Relaxed structures from a DFT study of the gas-phase protolysis MoOF4 + HCOOH → MoO(HCOO)F3 + HF

They can include metastable forms and fragments. Learned potentials proposed many of the starting structures.

A free molecule (1 C, 3 F, 1 H, 1 Mo and 3 O atoms, singlet), relaxed in ωB97X-D3(BJ):
9
pbc="F F F"
Mo -0.538 0.723 -0.352
F 0.608 1.69 0.71
F -1.565 -0.705 -0.883
F -1.944 1.343 0.632
O -0.492 1.598 -1.729
O 0.129 -0.966 1.277
C 1 -1.203 0.443
H 1.771 -1.983 0.561
O 1.031 -0.497 -0.66

The reactants' complex (1 C, 4 F, 2 H, 1 Mo and 3 O atoms, singlet), relaxed in ωB97X-D3(BJ):
11
pbc="F F F"
Mo -0.223 -0.546 1.317
F -0.621 0.926 2.325
F 0.232 -1.61 -0.195
F 1.567 -0.124 1.387
F -1.936 -0.56 0.643
O -0.314 -1.729 2.44
O -0.076 1.132 -0.344
C 0.198 1.123 -1.533
H 0.214 2.053 -2.128
O 0.496 0.066 -2.245
H 0.464 -0.732 -1.666
